Relaxed structures from a DFT study of one Mg atom on free-standing graphene with a four-atom hole (one C and its three neighbours)

They can include metastable forms and reference structures, such as a clean host or a free molecule. Learned potentials proposed many of the starting structures, and made any amorphous part.

A slab (C68Mg, net moment 1 μB), relaxed in r2SCAN+rVV10:
69
Lattice="14.7285 0 0 -7.3642 12.7552 0 0 0 14" pbc="T T F"
C 7.358 -0.001 5.999
C 2.072 1.209 6.003
C 12.637 1.203 5.997
C 4.795 1.39 6.002
C 7.357 1.413 6.001
C 9.919 1.39 5.999
C 3.484 2.016 6.005
C 11.229 2.017 5.998
C -0.875 2.078 6
C 0.863 2.077 6.003
C 6.08 2.109 6.003
C 8.632 2.111 6.001
C -1.167 3.491 5.999
C 1.157 3.497 6.005
C 3.596 3.462 6.007
C 6.108 3.532 6.006
C 8.606 3.532 6.001
C 11.119 3.462 5.997
C -2.41 4.201 5.996
C 2.397 4.202 6.007
C 4.863 4.22 6.007
C 9.851 4.219 5.998
C -0.004 4.281 6.002
C 7.357 4.254 6.004
C -2.448 5.644 5.993
C 2.438 5.648 6.006
C -0.005 5.674 6
C 4.897 5.67 6.008
C 7.356 5.693 6.004
C 9.818 5.67 5.995
C -3.683 6.377 5.99
C -1.235 6.375 5.994
C 1.226 6.376 6.002
C 3.672 6.38 6.007
C 6.136 6.428 6.008
C 8.577 6.428 5.998
C -3.693 7.811 5.983
C -1.231 7.789 5.991
C 1.225 7.791 6
C 3.685 7.813 6.005
C 6.151 7.901 6.008
C 8.559 7.897 5.986
C -2.457 8.5 5.985
C -0.004 8.502 5.995
C 2.449 8.499 6.002
C -4.925 8.57 5.974
C 4.915 8.575 6.003
C 7.351 8.726 5.999
C -2.444 9.912 5.987
C -0.003 9.921 5.994
C 2.439 9.916 6
C -4.91 10.006 5.976
C 4.901 10.001 5.999
C 7.333 10.382 5.968
C -3.652 10.616 5.986
C -1.229 10.631 5.991
C 1.22 10.633 5.997
C 3.645 10.613 6.001
C -5.987 11.024 5.994
C 5.976 10.989 5.991
C -3.76 12.01 5.993
C -1.257 12.048 5.996
C 1.245 12.049 5.998
C 3.749 12.014 5.998
C -5.145 12.45 5.998
C 5.123 12.463 5.994
C -2.527 12.738 5.997
C 2.514 12.738 5.998
Mg 8.478 9.827 8.032

A slab (C68Mg), relaxed in r2SCAN+rVV10:
69
Lattice="14.7285 0 0 -7.3642 12.7552 0 0 0 14" pbc="T T F"
C 2.159 1.248 6.832
C 12.57 1.245 6.832
C 4.82 1.391 6.849
C 9.907 1.39 6.849
C 3.526 2.037 6.843
C 11.201 2.036 6.843
C -0.94 2.105 6.844
C 0.938 2.106 6.845
C 6.095 2.11 6.843
C 8.631 2.11 6.843
C 3.613 3.48 6.848
C 6.117 3.532 6.834
C 8.61 3.532 6.834
C 11.113 3.479 6.848
C 4.874 4.225 6.842
C 9.852 4.224 6.841
C 7.363 4.252 6.832
C 4.905 5.671 6.85
C 7.363 5.69 6.834
C 9.821 5.671 6.849
C 6.142 6.421 6.841
C 8.584 6.42 6.841
C 6.156 7.885 6.847
C 8.569 7.885 6.847
C 7.362 8.682 6.842
C 7.362 10.26 6.832
C -6.015 10.885 6.845
C 6.008 10.888 6.845
C -5.07 12.521 6.846
C 5.071 12.515 6.845
C 7.363 1.413 6.851
C -1.167 3.517 6.87
C 1.165 3.517 6.871
C -2.413 4.216 6.868
C 2.411 4.216 6.868
C -0.002 4.289 6.882
C -2.446 5.653 6.882
C -0.001 5.687 6.9
C 2.443 5.653 6.883
C -3.681 6.379 6.871
C -1.231 6.381 6.902
C 1.228 6.381 6.902
C 3.678 6.379 6.872
C -3.692 7.811 6.882
C -1.23 7.795 6.911
C 1.227 7.795 6.912
C 3.689 7.811 6.883
C -2.455 8.5 6.902
C -0.002 8.504 6.918
C 2.451 8.5 6.903
C -4.921 8.558 6.868
C 4.918 8.558 6.869
C -2.442 9.913 6.901
C -0.002 9.922 6.913
C 2.438 9.912 6.902
C -4.904 9.986 6.871
C 4.9 9.987 6.872
C -3.653 10.612 6.884
C -1.225 10.63 6.904
C 1.222 10.629 6.904
C 3.649 10.611 6.884
C -3.737 12.008 6.873
C -1.247 12.046 6.885
C 1.245 12.045 6.885
C 3.734 12.006 6.873
C -2.508 12.737 6.87
C 2.506 12.736 6.87
C -0.001 12.752 6.874
Mg -7.363 12.754 7.168

A slab (C68Mg), relaxed in r2SCAN+rVV10:
69
Lattice="14.7285 0 0 -7.3642 12.7552 0 0 0 14" pbc="T T F"
C 12.565 1.249 7.012
C 2.164 1.251 7.018
C 4.821 1.391 7.02
C 7.363 1.413 7.018
C 9.906 1.39 7.014
C 3.528 2.039 7.021
C 11.199 2.037 7.014
C -0.945 2.108 7.011
C 0.944 2.11 7.014
C 6.096 2.111 7.023
C 8.631 2.11 7.02
C -1.168 3.519 7.002
C 1.166 3.519 7.007
C 3.614 3.481 7.02
C 6.117 3.532 7.026
C 8.61 3.532 7.022
C 11.113 3.48 7.011
C -2.414 4.217 7.001
C 2.412 4.218 7.009
C 4.875 4.225 7.023
C 9.851 4.224 7.015
C -0.001 4.29 6.997
C 7.363 4.252 7.025
C -2.446 5.654 6.992
C -0.001 5.687 6.986
C 2.443 5.654 6.999
C 4.905 5.671 7.017
C 7.363 5.69 7.022
C 9.821 5.67 7.01
C -3.681 6.379 6.997
C -1.231 6.382 6.982
C 1.228 6.382 6.985
C 3.678 6.379 7.004
C 6.142 6.42 7.019
C 8.584 6.419 7.015
C -3.691 7.811 6.992
C -1.23 7.795 6.976
C 1.227 7.795 6.978
C 3.689 7.811 6.997
C 6.156 7.883 7.014
C 8.57 7.883 7.011
C -2.454 8.5 6.982
C -0.002 8.504 6.974
C 2.451 8.5 6.985
C -4.92 8.556 7.001
C 4.917 8.556 7.005
C 7.362 8.678 7.013
C -2.442 9.912 6.987
C -0.002 9.922 6.979
C 2.438 9.912 6.987
C -4.903 9.984 7.002
C 4.899 9.985 7.003
C 7.362 10.253 7.012
C -3.652 10.611 6.998
C -1.225 10.63 6.986
C 1.222 10.63 6.986
C 3.648 10.611 6.997
C -6.016 10.877 7.01
C 6.01 10.88 7.01
C -3.735 12.008 7.007
C -1.247 12.046 7
C 1.244 12.046 6.998
C 3.733 12.007 7.004
C -5.065 12.525 7.014
C 5.065 12.52 7.01
C -2.507 12.737 7.01
C 2.505 12.737 7.006
Mg -7.364 12.753 7.006
C -0.001 12.753 7.006
